Relaxed point defects in Y2HfTa2Ge4 (P21/c)

Each is one defect in a periodic cell, named by the atoms that it adds and removes. Nearby atoms may have rearranged, and its site needn't be the most stable one. Unless it was free, the lattice is the bulk crystal's, which may come from another functional.

One Y vacancy (Ge24Hf6Ta12Y11), relaxed in r2SCAN:
53
Lattice="-2.3493 -7.1975 6.6708 7.1957 -7.1975 -0.0366 4.8464 7.1975 6.6342" pbc="T T T"
Hf 0.01 0.002 0.024
Ta 4.863 -5.936 1.603
Ta 1.17 -2.359 1.659
Ge 6.3 -8.132 2.423
Ge 3.37 -3.863 2.38
Hf 6.019 -10.792 3.303
Hf 6.035 -3.616 3.285
Y 3.61 -8.416 3.698
Y 3.521 -1.134 3.689
Ge 5.808 -6.261 4.148
Ge 8.687 -3.366 4.179
Ge 5.764 0.946 4.175
Ge 1.486 -3.318 4.259
Ta 3.683 -4.873 4.946
Ta 3.663 2.336 4.939
Ta 7.173 -8.456 4.999
Ta 7.192 -1.257 4.977
Ge 2.167 -6.935 5.713
Ge 5.086 -2.646 5.72
Ge 9.395 0.275 5.665
Ge 5.09 4.543 5.748
Ge 5.083 -9.863 5.763
Ge 2.174 0.273 5.768
Y 7.279 -4.837 6.194
Y 7.26 2.38 6.222
Y 0.065 -4.825 6.281
Hf 4.851 -7.199 6.627
Hf 4.845 -0.003 6.629
Y 2.419 -9.564 7.045
Y 9.619 -2.373 7.001
Y 2.43 -2.39 7.062
Ge 4.606 -4.538 7.501
Ge 4.585 2.648 7.509
Ge 4.654 -11.787 7.583
Ge 7.512 -7.467 7.581
Ge 7.506 -0.272 7.554
Ge 0.256 -7.4 7.684
Ta 6.013 -9.522 8.304
Ta 2.527 -5.936 8.266
Ta 6.015 -2.346 8.304
Ta 2.512 1.247 8.308
Ge 0.981 -3.918 9.049
Ge 8.208 -3.874 9.01
Ge 3.915 -8.149 9.091
Ge 3.93 -0.95 9.098
Y 6.087 -5.968 9.561
Y 6.086 1.232 9.559
Hf 3.675 -3.598 9.966
Y 8.45 -8.429 10.333
Ge 6.329 -3.32 10.892
Ge 3.423 0.95 10.864
Ta 8.531 -4.845 11.593
Ta 4.835 -1.252 11.665

One Hf vacancy (Ge24Hf5Ta12Y12), relaxed in r2SCAN:
53
Lattice="-2.3493 -7.1975 6.6708 7.1957 -7.1975 -0.0366 4.8464 7.1975 6.6342" pbc="T T T"
Ta 4.888 -5.938 1.545
Ta 1.184 -2.335 1.65
Ge 3.365 -3.896 2.349
Ge 6.301 -8.127 2.406
Y 1.21 1.206 2.873
Hf -1.175 -3.599 3.335
Hf 6.014 -3.61 3.288
Y 3.617 -8.421 3.704
Y 3.603 -1.24 3.696
Ge 5.773 -6.254 4.172
Ge 8.679 -3.332 4.216
Ge 5.758 0.942 4.167
Ge 1.467 -3.325 4.266
Ta 3.676 -4.852 4.941
Ta 3.676 2.335 4.945
Ta 7.175 -8.447 4.988
Ta 7.188 -1.251 4.989
Ge 9.321 0.317 5.649
Ge 2.191 -6.922 5.699
Ge 2.184 0.276 5.691
Ge 5.097 -9.839 5.753
Ge 5.105 -2.657 5.756
Ge 5.122 4.497 5.774
Y 7.264 -4.825 6.217
Y 7.235 2.357 6.231
Y 0.029 -4.868 6.256
Hf 4.846 -7.192 6.636
Hf 4.846 -0.006 6.633
Y 2.458 -9.554 7.037
Y 9.664 -2.33 7.013
Y 2.428 -2.373 7.051
Ge 4.571 -11.694 7.494
Ge 4.588 -4.54 7.513
Ge 4.595 2.642 7.516
Ge 0.372 -7.514 7.62
Ge 7.509 -7.473 7.578
Ge 7.501 -0.275 7.57
Ta 6.017 -9.533 8.323
Ta 2.504 -5.947 8.279
Ta 6.017 -2.345 8.327
Ta 2.518 1.25 8.28
Ge 8.226 -3.872 9.002
Ge 3.935 -8.139 9.101
Ge 1.014 -3.865 9.052
Ge 3.919 -0.943 9.096
Y 6.089 -5.957 9.572
Y 6.076 1.223 9.565
Hf 3.679 -3.587 9.981
Y 8.483 -8.404 10.395
Ge 6.328 -3.302 10.919
Ge 3.392 0.93 10.862
Ta 8.509 -4.862 11.618
Ta 4.804 -1.26 11.724

One Ta vacancy (Ge24Hf6Ta11Y12), relaxed in r2SCAN:
53
Lattice="-2.3493 -7.1975 6.6708 7.1957 -7.1975 -0.0366 4.8464 7.1975 6.6342" pbc="T T T"
Ta 4.86 -5.925 1.588
Ta 1.168 -2.346 1.681
Ge 6.273 -8.14 2.4
Ge 3.366 -3.869 2.375
Y 1.24 1.217 2.93
Hf 6.037 -3.592 3.302
Y 3.607 -8.421 3.695
Y 3.624 -1.217 3.705
Ge 5.74 -6.241 4.151
Ge 5.779 0.924 4.16
Ge 1.484 -3.306 4.278
Ge 8.696 -3.322 4.286
Ta 3.691 2.352 4.95
Ta 7.175 -8.423 4.951
Ta 3.661 -4.842 4.956
Ta 7.201 -1.271 5.002
Ge 9.385 0.278 5.643
Ge 5.103 -9.825 5.727
Ge 2.185 -6.91 5.71
Ge 5.105 -2.654 5.75
Ge 2.188 0.287 5.713
Ge 5.105 4.551 5.749
Y 7.253 -4.824 6.21
Y 7.258 2.374 6.224
Y 0.065 -4.827 6.273
Hf 4.863 -7.195 6.621
Hf 4.849 -0.001 6.636
Y 2.463 -2.371 7.045
Y 9.65 -2.371 7.011
Y 2.452 -9.56 7.057
Ge 4.612 -11.74 7.526
Ge 7.499 -7.52 7.481
Ge 4.582 -4.549 7.508
Ge 4.586 2.646 7.513
Ge 0.325 -7.482 7.61
Ge 7.518 -0.272 7.567
Ta 2.499 -5.949 8.3
Ta 6.019 -2.352 8.31
Ta 2.494 1.221 8.299
Ge 8.218 -3.886 8.991
Ge 4.069 -8.17 9.084
Ge 1.07 -3.876 9.076
Ge 3.945 -0.947 9.097
Y 6.102 -5.946 9.533
Y 6.089 1.237 9.561
Hf 3.706 -3.598 9.983
Hf 3.672 3.596 9.967
Y 8.442 -8.448 10.32
Ge 6.347 -3.32 10.902
Ge 3.413 0.945 10.857
Ta 8.54 -4.825 11.608
Ta 4.846 -1.25 11.665
Hf 2.506 -0.001 13.297

One Ge vacancy (Ge23Hf6Ta12Y12), relaxed in r2SCAN:
53
Lattice="-2.3493 -7.1975 6.6708 7.1957 -7.1975 -0.0366 4.8464 7.1975 6.6342" pbc="T T T"
Hf -0.001 -0.003 0.005
Ta 4.845 -5.954 1.608
Ta 1.169 -2.348 1.692
Ge 6.286 -8.131 2.436
Ge 3.367 -3.878 2.373
Y 1.247 1.261 2.941
Hf 6.019 -10.793 3.304
Hf 6.007 -3.588 3.299
Y 3.613 -8.425 3.719
Y 3.607 -1.223 3.696
Ge 5.775 -6.224 4.181
Ge 5.787 0.925 4.169
Ge 1.478 -3.316 4.27
Ta 3.749 2.327 4.94
Ta 7.176 -8.446 4.996
Ta 3.666 -4.847 4.951
Ta 7.16 -1.246 4.993
Ge 2.186 -6.924 5.706
Ge 5.099 -2.664 5.746
Ge 9.381 0.241 5.658
Ge 2.182 0.321 5.68
Ge 5.101 -9.857 5.774
Ge 5.08 4.547 5.754
Y 7.266 -4.781 6.207
Y 7.258 2.359 6.224
Y 0.069 -4.837 6.26
Hf 4.848 -7.195 6.633
Hf 4.858 -0.003 6.616
Y 2.423 -9.574 7.038
Y 2.422 -2.372 7.041
Y 9.633 -2.362 7.059
Ge 4.586 -11.752 7.528
Ge 7.505 -7.459 7.548
Ge 4.603 -4.538 7.514
Ge 4.607 2.651 7.519
Ge 0.303 -7.466 7.619
Ge 7.503 -0.274 7.568
Ta 6.035 -9.559 8.318
Ta 2.52 -5.937 8.263
Ta 6.023 -2.344 8.315
Ta 2.514 1.255 8.28
Ge 8.207 -3.883 9.012
Ge 3.936 -8.158 9.077
Ge 0.978 -3.89 9.087
Ge 3.92 -0.952 9.086
Y 6.094 -5.985 9.559
Y 6.083 1.223 9.569
Hf 3.68 -3.601 9.97
Y 8.426 -8.462 10.336
Ge 3.409 0.94 10.847
Ge 6.318 -3.329 10.898
Ta 8.518 -4.858 11.591
Ta 4.834 -1.248 11.667
